Relaxed structures: Fm-3m BaF2(111) on P-3m1 MgCl2(0001)

3 cells of BaF2(111) on 4 of MgCl2(0001), with [11-2] along [11-20]; the film is strained by −4.1% and −4.1% in the plane and +3.9% along its normal. The learned potential PET-MAD placed the film on the substrate, for up to three pairs of terminations. DFT then relaxed up to 6 Å on each side of the interface, with the rest of the substrate held and the rest of the film rigid, and the same atoms of each slab alone.

The interface (18 Ba, 32 Cl, 36 F and 16 Mg atoms), relaxed in r2SCAN+rVV10:
102
Lattice="7.2295 0 0 -3.6148 6.261 0 0 0 57.6" pbc="T T F"
Cl 1.804 1.04 7.115
Cl 5.419 1.04 7.115
Cl -0.004 4.17 7.115
Cl 3.611 4.17 7.115
Mg 1.801 3.126 8.493
Mg 5.416 3.126 8.493
Mg -0.007 6.256 8.493
Mg 3.608 6.256 8.493
Cl -0.005 2.082 9.858
Cl 3.61 2.082 9.858
Cl -1.812 5.213 9.858
Cl 1.802 5.213 9.858
Cl 1.807 1.044 12.951
Cl 5.422 1.044 12.951
Cl 0 4.174 12.951
Cl 3.615 4.174 12.951
Mg 0 0 14.317
Mg 3.615 0 14.317
Mg -1.807 3.13 14.317
Mg 1.807 3.13 14.317
Cl 0 2.087 15.683
Cl 3.615 2.087 15.683
Cl -1.807 5.218 15.683
Cl 1.807 5.218 15.683
Cl 1.807 1.044 18.796
Cl 5.422 1.044 18.796
Cl 0 4.174 18.796
Cl 3.615 4.174 18.796
Mg 0 0 20.162
Mg 3.615 0 20.162
Mg -1.807 3.13 20.162
Mg 1.807 3.13 20.162
Cl 0 2.087 21.528
Cl 3.615 2.087 21.528
Cl -1.807 5.218 21.528
Cl 1.807 5.218 21.528
Cl 1.815 1.033 24.608
Cl 5.437 1.024 24.606
Cl 0.013 4.172 24.604
Cl 3.615 4.164 24.605
Mg -1.798 3.12 25.956
Mg 1.823 3.119 25.98
Mg 0.005 6.244 25.98
Mg -3.608 6.256 25.985
Cl 0.017 2.102 27.342
Cl 3.64 2.054 27.335
Cl -1.823 5.205 27.343
Cl 1.817 5.205 27.368
F -0.537 0.94 30.156
F 3.074 3.063 30.168
F -0.511 5.132 30.155
Ba 1.88 0.957 31.066
Ba -1.734 3.045 31.065
Ba 1.879 5.133 31.088
F 4.284 0.969 32.082
F 0.669 3.035 32.083
F -2.928 5.132 32.083
F 1.88 0.958 33.751
F -1.734 3.045 33.751
F 1.88 5.132 33.763
Ba 4.289 0.96 34.761
Ba 0.674 3.043 34.76
Ba -2.937 5.132 34.76
F -0.53 0.958 35.756
F 3.085 3.045 35.756
F -0.53 5.132 35.756
F 4.291 0.959 37.476
F 0.676 3.046 37.476
F -2.939 5.133 37.476
Ba -0.529 0.959 38.462
Ba 3.086 3.046 38.462
Ba -0.529 5.133 38.462
F 1.88 0.958 39.447
F -1.735 3.045 39.447
F 1.88 5.132 39.447
F -0.529 0.959 41.167
F 3.086 3.046 41.167
F -0.529 5.133 41.167
Ba 1.881 0.959 42.153
Ba -1.734 3.046 42.153
Ba 1.881 5.133 42.153
F 4.29 0.958 43.138
F 0.675 3.045 43.138
F -2.939 5.132 43.138
F 1.881 0.959 44.858
F -1.734 3.046 44.858
F 1.881 5.133 44.858
Ba 4.289 0.959 45.852
Ba 0.675 3.046 45.852
Ba -2.94 5.133 45.852
F -0.529 0.959 46.849
F 3.086 3.046 46.849
F -0.529 5.133 46.849
F 4.291 0.956 48.537
F 0.676 3.043 48.537
F -2.939 5.13 48.537
Ba -0.53 0.955 49.54
Ba 3.085 3.042 49.54
Ba -0.53 5.129 49.54
F 1.882 0.956 50.491
F -1.733 3.043 50.491
F 1.882 5.13 50.491

The strained slab of Fm-3m BaF2(111) alone (18 Ba and 36 F atoms), relaxed in r2SCAN+rVV10:
54
Lattice="7.2295 0 0 -3.6148 6.261 0 0 0 33.6" pbc="T T F"
F -0.528 0.959 6.617
F 3.087 3.047 6.618
F -0.527 5.133 6.617
Ba 1.881 0.958 7.564
Ba -1.734 3.044 7.567
Ba 1.882 5.131 7.571
F 4.291 0.958 8.571
F 0.676 3.043 8.571
F -2.936 5.132 8.571
F 1.883 0.959 10.257
F -1.732 3.045 10.257
F 1.883 5.132 10.256
Ba 4.292 0.957 11.254
Ba 0.677 3.043 11.256
Ba -2.936 5.131 11.256
F -0.526 0.958 12.248
F 3.089 3.045 12.248
F -0.526 5.132 12.248
F 4.295 0.959 13.968
F 0.68 3.046 13.968
F -2.935 5.133 13.968
Ba -0.525 0.959 14.954
Ba 3.089 3.046 14.954
Ba -0.525 5.133 14.954
F 1.884 0.958 15.939
F -1.731 3.045 15.939
F 1.884 5.132 15.939
F -0.525 0.959 17.659
F 3.09 3.046 17.659
F -0.525 5.133 17.659
Ba 1.885 0.959 18.645
Ba -1.73 3.046 18.645
Ba 1.884 5.133 18.645
F 4.294 0.958 19.629
F 0.679 3.045 19.629
F -2.936 5.132 19.629
F 1.885 0.959 21.349
F -1.73 3.046 21.349
F 1.885 5.133 21.349
Ba 4.293 0.959 22.344
Ba 0.678 3.046 22.344
Ba -2.936 5.133 22.344
F -0.525 0.959 23.341
F 3.09 3.046 23.341
F -0.525 5.133 23.341
F 4.295 0.956 25.029
F 0.68 3.043 25.029
F -2.935 5.13 25.029
Ba -0.526 0.955 26.032
Ba 3.089 3.042 26.032
Ba -0.526 5.129 26.032
F 1.886 0.956 26.983
F -1.729 3.043 26.983
F 1.886 5.13 26.983
